Relaxed structures: Pbca HfO2(010) on P4/mmm Ca3BN3(110)

3 cells of HfO2(010) on 2 of Ca3BN3(110), with [100] along [1-10]; the film is strained by +3.6% and −0.5% in the plane and −1.4% along its normal. The learned potential PET-MAD placed the film on the substrate, for up to three pairs of terminations. DFT then relaxed up to 6 Å on each side of the interface, with the rest of the substrate held and the rest of the film rigid, and the same atoms of each slab alone.

The interface (18 B, 54 Ca, 48 Hf, 54 N and 96 O atoms), relaxed in r2SCAN+rVV10:
270
Lattice="5.0128 0 0 0 16.1975 0 0 0 56" pbc="T T F"
Ca 2.508 2.194 7.499
B 0 4.04 7.506
Ca 2.509 5.897 7.5
Ca 2.508 10.293 7.499
B 0 12.139 7.506
Ca 2.509 13.996 7.5
N 5.007 2.688 7.554
N 0.003 5.391 7.562
Ca 0.003 8.097 7.636
N 2.503 8.093 7.609
N 5.007 10.787 7.554
N 0.003 13.49 7.562
Ca 0.003 16.195 7.636
N 2.503 16.192 7.609
Ca 0 2.271 10.01
N 2.504 2.705 10.021
B 2.507 4.05 10.014
N 2.509 5.395 10.024
Ca 0.002 5.825 10.012
N 0 8.097 10.022
Ca 0 10.369 10.01
N 2.504 10.804 10.021
B 2.507 12.149 10.014
N 2.509 13.494 10.024
Ca 0.002 13.924 10.012
N 0 16.196 10.022
Ca 2.507 8.096 10.056
Ca 2.507 16.195 10.056
Ca 0 0 12.521
N 2.506 0 12.521
Ca 2.506 2.25 12.521
N 0 2.703 12.521
B 0 4.049 12.521
N 0 5.396 12.521
Ca 2.506 5.848 12.521
Ca 0 8.099 12.521
N 2.506 8.099 12.521
Ca 2.506 10.349 12.521
N 0 10.802 12.521
B 0 12.148 12.521
N 0 13.494 12.521
Ca 2.506 13.947 12.521
N 0 0 15.027
Ca 2.506 0 15.027
Ca 0 2.25 15.027
N 2.506 2.703 15.027
B 2.506 4.049 15.027
N 2.506 5.396 15.027
Ca 0 5.848 15.027
N 0 8.099 15.027
Ca 2.506 8.099 15.027
Ca 0 10.349 15.027
N 2.506 10.802 15.027
B 2.506 12.148 15.027
N 2.506 13.494 15.027
Ca 0 13.947 15.027
Ca 0 0 17.534
N 2.506 0 17.534
Ca 2.506 2.25 17.534
N 0 2.703 17.534
B 0 4.049 17.534
N 0 5.396 17.534
Ca 2.506 5.848 17.534
Ca 0 8.099 17.534
N 2.506 8.099 17.534
Ca 2.506 10.349 17.534
N 0 10.802 17.534
B 0 12.148 17.534
N 0 13.494 17.534
Ca 2.506 13.947 17.534
N 0 0 20.04
Ca 2.506 0 20.04
Ca 0 2.25 20.04
N 2.506 2.703 20.04
B 2.506 4.049 20.04
N 2.506 5.396 20.04
Ca 0 5.848 20.04
N 0 8.099 20.04
Ca 2.506 8.099 20.04
Ca 0 10.349 20.04
N 2.506 10.802 20.04
B 2.506 12.148 20.04
N 2.506 13.494 20.04
Ca 0 13.947 20.04
Ca 0 0 22.547
N 2.506 0 22.547
Ca 2.506 2.25 22.547
N 0 2.703 22.547
B 0 4.049 22.547
N 0 5.396 22.547
Ca 2.506 5.848 22.547
Ca 0 8.099 22.547
N 2.506 8.099 22.547
Ca 2.506 10.349 22.547
N 0 10.802 22.547
B 0 12.148 22.547
N 0 13.494 22.547
Ca 2.506 13.947 22.547
Ca 2.351 0.086 24.985
Ca 4.891 2.364 25.038
N 2.401 2.694 25.04
N 2.586 5.393 24.963
Ca 0.113 5.748 25.036
Ca 2.66 7.98 24.968
Ca 0.175 10.38 25.024
N 2.703 10.828 24.979
B 2.511 12.165 25.017
N 2.319 13.503 25
B 2.496 4.047 25.051
Ca 4.842 13.952 25.08
N 4.839 0.048 25.176
N 0.177 8.086 25.188
N 4.988 4.189 26.739
N 0.444 10.847 27.342
B 0.011 12.12 27.419
N 4.584 13.388 27.404
Ca 2.925 10.305 27.549
Ca 0.494 8.268 27.61
Ca 2.104 13.976 27.601
B 4.639 3.319 27.669
Ca 4.497 16.187 27.686
Ca 1.979 2.355 27.828
Ca 3.256 5.556 27.985
N 1.894 0.094 28.201
N 3.212 7.873 28.275
N 4.344 2.295 28.483
O 2.159 4.021 29.376
O 4.597 4.909 29.632
O 0.527 9.027 29.643
O 3.003 10.354 29.655
O 2.098 13.98 29.731
O 4.589 15.378 29.712
Hf 3.682 8.441 30.246
Hf 1.484 15.931 30.179
Hf 3.848 3.086 30.506
Hf 1.213 5.249 30.733
Hf 1.291 10.605 30.702
Hf 3.849 13.817 30.736
O 2.601 1.413 31.199
O 2.517 6.772 31.304
O 0.079 12.25 31.286
O 0.098 1.581 31.355
O 4.998 6.956 31.418
O 2.565 12.114 31.577
O 2.583 4.157 31.92
O 2.49 9.442 31.909
O 2.623 15.02 31.907
O 0.068 4.075 31.957
O 4.998 9.582 32.001
O 0.095 14.819 32.081
Hf 3.908 0.307 32.716
Hf 1.369 2.516 32.782
Hf 3.794 5.754 32.797
Hf 1.255 7.997 32.759
Hf 3.84 11.064 32.826
Hf 1.373 13.394 32.838
O 0.76 0.754 33.696
O 3.256 2.093 33.676
O 0.72 6.131 33.679
O 3.187 7.495 33.721
O 0.725 11.58 33.718
O 3.304 12.945 33.724
O 0.747 3.445 34.523
O 3.242 4.815 34.528
O 0.706 8.855 34.528
O 3.207 10.201 34.528
O 3.284 15.634 34.507
O 0.813 14.222 34.604
Hf 3.844 2.995 35.453
Hf 1.337 5.279 35.453
Hf 3.844 8.394 35.453
Hf 1.337 10.679 35.453
Hf 3.844 13.794 35.453
Hf 1.337 16.078 35.453
O 0.044 1.364 36.335
O 2.55 1.511 36.336
O 0.044 6.763 36.335
O 2.55 6.91 36.336
O 0.044 12.163 36.335
O 2.55 12.309 36.336
O 2.572 4.069 36.819
O 0.064 4.206 36.819
O 2.572 9.469 36.819
O 0.064 9.605 36.819
O 2.572 14.868 36.819
O 0.064 15.005 36.819
Hf 3.784 0.294 37.701
Hf 1.277 2.582 37.702
Hf 3.784 5.693 37.701
Hf 1.277 7.981 37.702
Hf 3.784 11.092 37.701
Hf 1.277 13.38 37.702
O 1.879 0.759 38.624
O 4.383 2.118 38.621
O 1.879 6.158 38.624
O 4.383 7.517 38.621
O 1.879 11.558 38.624
O 4.383 12.916 38.621
O 1.878 3.459 39.443
O 4.385 4.817 39.444
O 1.878 8.858 39.443
O 4.385 10.216 39.444
O 1.878 14.257 39.443
O 4.385 15.616 39.444
Hf 3.785 2.995 40.364
Hf 1.278 5.281 40.365
Hf 3.785 8.394 40.364
Hf 1.278 10.68 40.365
Hf 3.785 13.793 40.364
Hf 1.278 16.079 40.365
O 2.572 1.367 41.247
O 0.065 1.509 41.248
O 2.572 6.766 41.247
O 0.065 6.909 41.248
O 2.572 12.166 41.247
O 0.065 12.308 41.248
O 0.044 4.065 41.731
O 2.549 4.21 41.73
O 0.044 9.465 41.731
O 2.549 9.609 41.73
O 0.044 14.864 41.731
O 2.549 15.008 41.73
Hf 3.844 0.293 42.613
Hf 1.339 2.582 42.614
Hf 3.844 5.692 42.613
Hf 1.339 7.981 42.614
Hf 3.844 11.092 42.613
Hf 1.339 13.38 42.614
O 0.736 0.749 43.535
O 3.243 2.128 43.536
O 0.736 6.148 43.535
O 3.243 7.527 43.536
O 0.736 11.547 43.535
O 3.243 12.926 43.536
O 0.719 3.472 44.364
O 3.225 4.804 44.363
O 0.719 8.871 44.364
O 3.225 10.204 44.363
O 0.719 14.27 44.364
O 3.225 15.603 44.363
Hf 3.833 3.041 45.288
Hf 1.325 5.234 45.286
Hf 3.833 8.44 45.288
Hf 1.325 10.633 45.286
Hf 3.833 13.839 45.288
Hf 1.325 16.033 45.286
O 0.101 1.426 46.081
O 2.609 1.449 46.082
O 0.101 6.825 46.081
O 2.609 6.848 46.082
O 0.101 12.224 46.081
O 2.609 12.247 46.082
O 2.529 4.006 46.725
O 0.023 4.269 46.722
O 2.529 9.405 46.725
O 0.023 9.668 46.722
O 2.529 14.805 46.725
O 0.023 15.067 46.722
Hf 3.746 0.456 47.492
Hf 1.24 2.417 47.493
Hf 3.746 5.856 47.492
Hf 1.24 7.817 47.493
Hf 3.746 11.255 47.492
Hf 1.24 13.216 47.493
O 2.111 0.952 48.493
O 4.616 1.926 48.491
O 2.111 6.351 48.493
O 4.616 7.325 48.491
O 2.111 11.75 48.493
O 4.616 12.724 48.491

The strained slab of Pbca HfO2(010) alone (48 Hf and 96 O atoms), relaxed in r2SCAN+rVV10:
144
Lattice="5.0128 0 0 0 16.1975 0 0 0 32" pbc="T T F"
O 2.087 3.621 6.573
O 4.594 4.66 6.573
O 2.087 9.02 6.573
O 4.594 10.06 6.573
O 2.088 14.419 6.573
O 4.594 15.459 6.573
Hf 3.754 3.162 7.542
Hf 1.247 5.118 7.542
Hf 3.754 8.561 7.542
Hf 1.247 10.518 7.542
Hf 3.754 13.96 7.542
Hf 1.248 15.917 7.542
O 2.53 1.306 8.327
O 0.023 1.576 8.327
O 2.53 6.705 8.327
O 0.023 6.975 8.327
O 2.53 12.104 8.327
O 0.024 12.374 8.327
O 0.103 4.125 8.96
O 2.609 4.155 8.96
O 0.103 9.524 8.96
O 2.609 9.555 8.96
O 0.103 14.923 8.96
O 2.61 14.954 8.96
Hf 3.833 0.34 9.749
Hf 1.327 2.541 9.75
Hf 3.833 5.739 9.749
Hf 1.327 7.94 9.75
Hf 3.833 11.139 9.75
Hf 1.327 13.339 9.75
O 0.722 0.772 10.677
O 3.228 2.109 10.677
O 0.722 6.171 10.677
O 3.228 7.508 10.677
O 0.722 11.57 10.677
O 3.228 12.908 10.677
O 0.74 3.448 11.503
O 3.247 4.832 11.503
O 0.74 8.847 11.503
O 3.247 10.231 11.503
O 0.741 14.246 11.503
O 3.247 15.631 11.503
Hf 3.842 2.998 12.42
Hf 1.336 5.282 12.42
Hf 3.842 8.397 12.42
Hf 1.336 10.681 12.42
Hf 3.842 13.796 12.42
Hf 1.336 16.081 12.42
O 0.042 1.367 13.302
O 2.548 1.514 13.303
O 0.042 6.766 13.302
O 2.548 6.913 13.303
O 0.042 12.165 13.302
O 2.548 12.312 13.303
O 2.57 4.072 13.787
O 0.063 4.209 13.786
O 2.57 9.471 13.787
O 0.063 9.608 13.786
O 2.57 14.87 13.787
O 0.063 15.008 13.786
Hf 3.782 0.297 14.669
Hf 1.276 2.585 14.669
Hf 3.782 5.696 14.669
Hf 1.276 7.984 14.669
Hf 3.782 11.095 14.669
Hf 1.276 13.383 14.669
O 1.877 0.762 15.591
O 4.382 2.121 15.589
O 1.877 6.161 15.591
O 4.382 7.52 15.589
O 1.877 11.56 15.591
O 4.382 12.919 15.589
O 1.877 3.462 16.41
O 4.383 4.82 16.411
O 1.877 8.861 16.41
O 4.383 10.219 16.411
O 1.877 14.26 16.41
O 4.383 15.618 16.411
Hf 3.784 2.998 17.332
Hf 1.276 5.284 17.333
Hf 3.784 8.397 17.332
Hf 1.276 10.683 17.333
Hf 3.784 13.796 17.332
Hf 1.276 16.082 17.333
O 2.571 1.37 18.215
O 0.064 1.512 18.215
O 2.571 6.769 18.215
O 0.064 6.911 18.215
O 2.571 12.168 18.215
O 0.064 12.31 18.215
O 0.043 4.068 18.699
O 2.548 4.212 18.698
O 0.043 9.467 18.699
O 2.548 9.611 18.698
O 0.043 14.867 18.699
O 2.548 15.011 18.698
Hf 3.842 0.296 19.581
Hf 1.337 2.585 19.582
Hf 3.842 5.695 19.581
Hf 1.337 7.984 19.582
Hf 3.842 11.094 19.581
Hf 1.337 13.383 19.582
O 0.735 0.751 20.503
O 3.241 2.131 20.504
O 0.735 6.151 20.503
O 3.241 7.53 20.504
O 0.735 11.55 20.503
O 3.241 12.929 20.504
O 0.718 3.474 21.332
O 3.224 4.807 21.33
O 0.718 8.874 21.332
O 3.224 10.206 21.33
O 0.718 14.273 21.332
O 3.224 15.605 21.33
Hf 3.831 3.043 22.256
Hf 1.324 5.237 22.254
Hf 3.831 8.443 22.256
Hf 1.324 10.636 22.254
Hf 3.831 13.842 22.256
Hf 1.324 16.035 22.254
O 0.1 1.429 23.049
O 2.607 1.452 23.049
O 0.1 6.828 23.049
O 2.607 6.851 23.049
O 0.1 12.227 23.049
O 2.607 12.25 23.049
O 2.528 4.009 23.692
O 0.022 4.271 23.69
O 2.528 9.408 23.692
O 0.022 9.671 23.69
O 2.528 14.807 23.692
O 0.022 15.07 23.69
Hf 3.745 0.459 24.459
Hf 1.238 2.42 24.461
Hf 3.745 5.858 24.459
Hf 1.238 7.819 24.461
Hf 3.745 11.258 24.459
Hf 1.238 13.219 24.461
O 2.109 0.954 25.461
O 4.614 1.929 25.458
O 2.109 6.354 25.461
O 4.614 7.328 25.458
O 2.109 11.753 25.461
O 4.614 12.727 25.458
